Relaxed structures: Na2CdSiSeS3

The S and Se atoms of Na2CdSiSeS3 were arranged in different patterns on the sites that they share. All patterns used one cell of 16 atoms with 8 of these sites, and the atoms and the lattice relaxed.

Na2CdSiSeS3 (Cmm2), relaxed in PBEsol (VASP):
{"group": "Cmm2", "cell": {"a": 10.116, "b": 10.317, "c": 6.46}, "sites": [["Cd", "2a", 0, 0, 0.0014], ["Cd", "2b", 0, 0.5, 0.4989], ["Na", "4c", 0.25, 0.25, 0.4831], ["Na", "4c", 0.25, 0.25, 0.9755], ["S", "4d", 0.1693, 0, 0.2994], ["S", "4d", 0.1708, 0.5, 0.7925], ["S", "4e", 0, 0.1664, 0.7027], ["Se", "4e", 0, 0.3215, 0.2031], ["Si", "2a", 0, 0, 0.5002], ["Si", "2b", 0, 0.5, 0.9883]]}

Na2CdSiSeS3 (Cmm2), relaxed in r2SCAN (VASP):
{"group": "Cmm2", "cell": {"a": 10.145, "b": 10.432, "c": 6.529}, "sites": [["Cd", "2a", 0, 0, 0.0039], ["Cd", "2b", 0, 0.5, 0.5006], ["Na", "4c", 0.25, 0.25, 0.4764], ["Na", "4c", 0.25, 0.25, 0.9687], ["S", "4d", 0.1679, 0, 0.3047], ["S", "4d", 0.1693, 0.5, 0.7972], ["S", "4e", 0, 0.1643, 0.7026], ["Se", "4e", 0, 0.324, 0.2022], ["Si", "2a", 0, 0, 0.5032], ["Si", "2b", 0, 0.5, 0.9904]]}

Na2CdSiSeS3 (P2), relaxed in PBEsol (VASP):
{"group": "P2", "cell": {"a": 6.454, "b": 7.302, "c": 7.167, "beta": 91.63}, "sites": [["Cd", "1b", 0, 0.9826, 0.5], ["Cd", "1c", 0.5, 0.5083, 0], ["Na", "1a", 0, 0.018, 0], ["Na", "1b", 0, 0.4527, 0.5], ["Na", "1c", 0.5, 0.0201, 0], ["Na", "1d", 0.5, 0.517, 0.5], ["S", "2e", 0.2094, 0.338, 0.1653], ["S", "2e", 0.2943, 0.1789, 0.6635], ["S", "2e", 0.3028, 0.8494, 0.323], ["Se", "2e", 0.2009, 0.6835, 0.8129], ["Si", "1a", 0, 0.5033, 0], ["Si", "1d", 0.5, 0.0167, 0.5]]}

Na2CdSiSeS3 (P2), relaxed in r2SCAN (VASP):
{"group": "P2", "cell": {"a": 6.515, "b": 7.43, "c": 7.165, "beta": 91.49}, "sites": [["Cd", "1b", 0, 0.9699, 0.5], ["Cd", "1c", 0.5, 0.5222, 0], ["Na", "1a", 0, 0.0165, 0], ["Na", "1b", 0, 0.4336, 0.5], ["Na", "1c", 0.5, 0.0419, 0], ["Na", "1d", 0.5, 0.5203, 0.5], ["S", "2e", 0.211, 0.3411, 0.1613], ["S", "2e", 0.2927, 0.1747, 0.6604], ["S", "2e", 0.3095, 0.8544, 0.3192], ["Se", "2e", 0.1936, 0.6777, 0.8092], ["Si", "1a", 0, 0.5007, 0], ["Si", "1d", 0.5, 0.0175, 0.5]]}

Na2CdSiSeS3 (Cmc21), relaxed in PBEsol (VASP):
{"group": "Cmc2_1", "cell": {"a": 10.114, "b": 10.36, "c": 6.453}, "sites": [["Cd", "4a", 0, 0.2393, 0.998], ["Na", "8b", 0.235, 0.483, 0.0218], ["S", "4a", 0, 0.4156, 0.2904], ["S", "8b", 0.17, 0.2612, 0.7037], ["Se", "4a", 0, 0.0722, 0.3043], ["Si", "4a", 0, 0.2573, 0.5055]]}

Na2CdSiSeS3 (Cmc21), relaxed in r2SCAN (VASP):
{"group": "Cmc2_1", "cell": {"a": 10.189, "b": 10.468, "c": 6.506}, "sites": [["Cd", "4a", 0, 0.231, 0.0035], ["Na", "8b", 0.2298, 0.4746, 0.9777], ["S", "4a", 0, 0.412, 0.712], ["S", "8b", 0.168, 0.2644, 0.2988], ["Se", "4a", 0, 0.0738, 0.6877], ["Si", "4a", 0, 0.2591, 0.4946]]}
